Relaxed structures: P63/mmc InGaO3(11-20) on P4/nmm LaOBr(001)

1 cell of InGaO3(11-20) on 4 of LaOBr(001), with [1-100] along [110]; the film is strained by +1.8% and −2.6% in the plane and +0.5% along its normal. The learned potential PET-MAD placed the film on the substrate, for up to three pairs of terminations. DFT then relaxed up to 6 Å on each side of the interface, with the rest of the substrate held and the rest of the film rigid, and the same atoms of each slab alone.

The interface (24 Br, 22 Ga, 22 In, 24 La and 90 O atoms), relaxed in r2SCAN+rVV10:
182
Lattice="4.1433 4.1433 0 -8.2866 8.2866 0 0 0 53.76" pbc="T T F"
Br -2.073 4.146 7.154
Br 2.07 4.146 7.154
Br -6.216 8.29 7.154
Br -2.073 8.29 7.154
La 0.003 2.072 8.742
La -4.14 6.215 8.742
La 0.003 6.215 8.742
La -4.14 10.358 8.742
O -2.067 2.072 9.937
O -4.136 4.145 9.939
O 0.007 4.145 9.939
O -6.21 6.216 9.937
O -2.067 6.216 9.937
O -8.28 8.289 9.939
O -4.136 8.289 9.939
O -6.21 10.359 9.937
La -2.071 4.146 11.14
La 2.073 4.146 11.14
La -6.214 8.289 11.14
La -2.071 8.289 11.14
Br 0 2.072 12.632
Br -4.143 6.215 12.632
Br 0 6.215 12.632
Br -4.143 10.358 12.632
Br -2.072 4.143 14.657
Br 2.072 4.143 14.657
Br -6.215 8.287 14.657
Br -2.072 8.287 14.657
La 0 2.072 16.15
La -4.143 6.215 16.15
La 0 6.215 16.15
La -4.143 10.358 16.15
O 0 0 17.345
O -2.072 2.072 17.345
O 2.072 2.072 17.345
O -4.143 4.143 17.345
O 0 4.143 17.345
O -6.215 6.215 17.345
O -2.072 6.215 17.345
O -4.143 8.287 17.345
La -2.072 4.143 18.539
La 2.072 4.143 18.539
La -6.215 8.287 18.539
La -2.072 8.287 18.539
Br 0 2.072 20.032
Br -4.143 6.215 20.032
Br 0 6.215 20.032
Br -4.143 10.358 20.032
Br -2.072 4.143 22.058
Br 2.072 4.143 22.058
Br -6.215 8.287 22.058
Br -2.072 8.287 22.058
La 0.003 2.075 23.548
La -4.145 6.213 23.547
La 0.001 6.213 23.537
La -4.141 10.358 23.538
O -2.07 2.074 24.731
O 0.003 4.147 24.733
O -2.073 6.212 24.731
O -8.282 8.289 24.732
O -4.144 8.286 24.731
O -0.001 8.282 24.733
O -6.208 10.36 24.733
O -2.074 10.357 24.733
La -2.072 4.142 25.938
La 2.08 4.146 25.924
La -6.213 8.288 25.939
La -2.072 8.28 25.923
Br 0.005 6.201 27.307
Br -4.128 10.355 27.307
Br 0.02 2.106 27.425
Br -4.176 6.196 27.427
O -7.586 8.321 29.849
O -2.15 2.461 29.872
O 2.247 3.74 29.9
O -2.101 5.52 29.851
O -1.663 8.116 29.9
O -4.528 8.371 29.872
Ga -0.83 1.137 30.1
In -0.15 6.394 30.054
Ga -3.204 7.05 30.1
In -4.317 10.514 30.055
Ga 1.381 3.343 31.548
In -1.931 4.007 31.454
O 0.09 4.777 31.469
In -6.073 8.152 31.454
Ga -1.267 8.983 31.547
O -2.7 10.274 31.469
O -0.057 2.069 31.573
O -4.136 6.276 31.573
O 0.134 7.666 31.726
O -5.589 10.229 31.726
O -1.963 2.673 33.248
O 2.08 4.114 33.202
O -1.993 5.5 33.174
In 0.119 6.119 33.243
O -7.568 8.212 33.173
O -4.738 8.184 33.246
O -2.039 8.285 33.201
In -4.042 10.244 33.245
Ga -0.627 1.289 33.252
Ga -3.356 6.847 33.251
O 0.079 2.016 34.884
Ga 1.454 3.39 34.884
In -2.002 4.077 34.884
O 0.091 4.755 34.885
O -4.082 6.14 34.883
O 0.049 7.543 34.883
In -6.144 8.222 34.883
Ga -1.315 8.908 34.883
O -5.479 10.302 34.882
O -2.666 10.284 34.883
Ga -0.617 1.318 36.554
O -1.981 2.684 36.554
O 2.151 4.087 36.554
O -2.022 5.471 36.553
In 0.07 6.149 36.554
Ga -3.386 6.836 36.553
O -7.551 8.23 36.552
O -4.737 8.213 36.553
O -2.011 8.211 36.553
In -4.072 10.294 36.552
O 0.079 2.016 38.223
Ga 1.454 3.39 38.223
In -2.002 4.077 38.224
O 0.091 4.755 38.224
O -4.082 6.14 38.222
O 0.049 7.543 38.223
In -6.144 8.222 38.222
Ga -1.315 8.908 38.222
O -5.479 10.302 38.222
O -2.666 10.284 38.223
Ga -0.617 1.318 39.893
O -1.981 2.684 39.894
O 2.151 4.087 39.893
O -2.022 5.471 39.892
In 0.07 6.149 39.893
Ga -3.386 6.836 39.892
O -7.551 8.23 39.891
O -4.737 8.213 39.892
O -2.011 8.211 39.892
In -4.072 10.294 39.892
O 0.079 2.016 41.563
Ga 1.454 3.39 41.563
In -2.002 4.077 41.563
O 0.091 4.755 41.563
O -4.082 6.14 41.562
O 0.049 7.543 41.562
In -6.144 8.222 41.561
Ga -1.315 8.908 41.562
O -5.479 10.302 41.561
O -2.666 10.284 41.562
Ga -0.654 1.301 43.192
O 2.167 4.009 43.246
O -2.04 5.481 43.194
In 0.02 6.176 43.21
Ga -3.367 6.873 43.191
O -1.933 8.197 43.245
O -7.551 8.261 43.194
In -4.101 10.343 43.205
O -2.014 2.654 43.272
O -4.719 8.233 43.271
O -0.025 4.622 44.717
O -2.548 10.389 44.713
O 0.114 1.845 44.891
Ga 1.381 3.292 44.882
O -3.911 6.103 44.89
Ga -1.218 8.982 44.882
In -2.073 4.142 45.014
O 0.068 7.524 44.977
In -6.209 8.292 45.012
O -5.447 10.293 44.979
Ga -0.839 1.051 46.349
Ga -3.119 7.057 46.347
In 0.294 5.885 46.424
In -3.808 10.067 46.423
O 1.759 4.156 46.508
O -2.083 8.605 46.507
O -1.917 2.593 46.635
O -1.821 5.718 46.614
O -7.787 8.039 46.612
O -4.661 8.132 46.634

The strained slab of P63/mmc InGaO3(11-20) alone (22 Ga, 22 In and 66 O atoms), relaxed in r2SCAN+rVV10:
110
Lattice="4.1433 4.1433 0 -8.2866 8.2866 0 0 0 30.24" pbc="T T F"
O -2.177 2.436 6.729
O -2.085 5.564 6.724
O -7.629 8.307 6.725
O -4.501 8.398 6.729
O 2.224 3.7 6.84
O -1.622 8.139 6.84
In -0.147 6.413 6.925
In -4.336 10.512 6.926
Ga -0.882 1.096 6.997
Ga -3.162 7.103 6.997
In -1.921 4.01 8.335
In -6.076 8.143 8.335
O 0.082 4.778 8.363
O -2.7 10.283 8.364
O -0.092 2.058 8.452
Ga 1.361 3.315 8.461
O -4.124 6.312 8.451
Ga -1.238 9.004 8.46
O 0.167 7.675 8.627
O -5.597 10.196 8.628
Ga -0.634 1.282 10.15
O 2.075 4.1 10.097
O -1.994 5.503 10.07
In 0.12 6.121 10.136
Ga -3.349 6.854 10.149
O -7.57 8.214 10.069
O -4.734 8.181 10.149
O -2.026 8.29 10.097
In -4.043 10.244 10.138
O -1.959 2.669 10.15
O 0.081 2.014 11.781
Ga 1.456 3.389 11.781
In -2 4.076 11.781
O 0.093 4.754 11.782
O -4.081 6.139 11.78
O 0.051 7.542 11.781
In -6.142 8.221 11.78
Ga -1.313 8.907 11.78
O -5.478 10.301 11.78
O -2.664 10.283 11.781
Ga -3.384 6.835 13.45
O -7.549 8.229 13.449
O -2.009 8.21 13.45
In -4.07 10.292 13.45
Ga -0.616 1.317 13.451
O -1.979 2.683 13.452
O 2.153 4.086 13.451
O -2.021 5.47 13.451
In 0.072 6.148 13.451
O -4.736 8.212 13.45
O 0.081 2.014 15.121
Ga 1.456 3.389 15.121
In -2 4.076 15.121
O 0.093 4.754 15.122
O -4.081 6.139 15.12
O 0.051 7.542 15.12
In -6.142 8.221 15.119
Ga -1.313 8.907 15.12
O -5.478 10.301 15.119
O -2.664 10.283 15.12
Ga -0.616 1.317 16.79
O -1.979 2.683 16.791
O 2.153 4.086 16.79
O -2.021 5.47 16.79
In 0.072 6.148 16.791
Ga -3.384 6.835 16.789
O -7.549 8.229 16.789
O -4.736 8.212 16.79
O -2.009 8.21 16.79
In -4.07 10.292 16.789
O 0.081 2.014 18.46
Ga 1.456 3.389 18.46
In -2 4.076 18.46
O 0.093 4.754 18.461
O -4.081 6.139 18.459
O 0.051 7.542 18.46
In -6.142 8.221 18.459
Ga -1.313 8.907 18.459
O -5.478 10.301 18.458
O -2.664 10.283 18.459
Ga -0.653 1.3 20.09
O 2.169 4.007 20.143
O -2.039 5.48 20.092
In 0.022 6.175 20.107
Ga -3.365 6.872 20.089
O -1.931 8.195 20.143
O -7.549 8.26 20.091
In -4.1 10.342 20.102
O -2.012 2.653 20.17
O -4.717 8.232 20.169
O -0.024 4.621 21.614
O -2.547 10.388 21.61
O 0.115 1.844 21.789
Ga 1.383 3.291 21.78
O -3.909 6.102 21.787
Ga -1.216 8.981 21.779
In -2.072 4.141 21.911
O 0.07 7.523 21.875
In -6.207 8.291 21.909
O -5.446 10.292 21.877
Ga -0.838 1.05 23.246
Ga -3.118 7.056 23.245
In 0.295 5.884 23.322
In -3.806 10.066 23.32
O 1.761 4.154 23.405
O -2.082 8.604 23.404
O -1.915 2.592 23.532
O -1.819 5.717 23.512
O -7.785 8.038 23.509
O -4.66 8.131 23.531
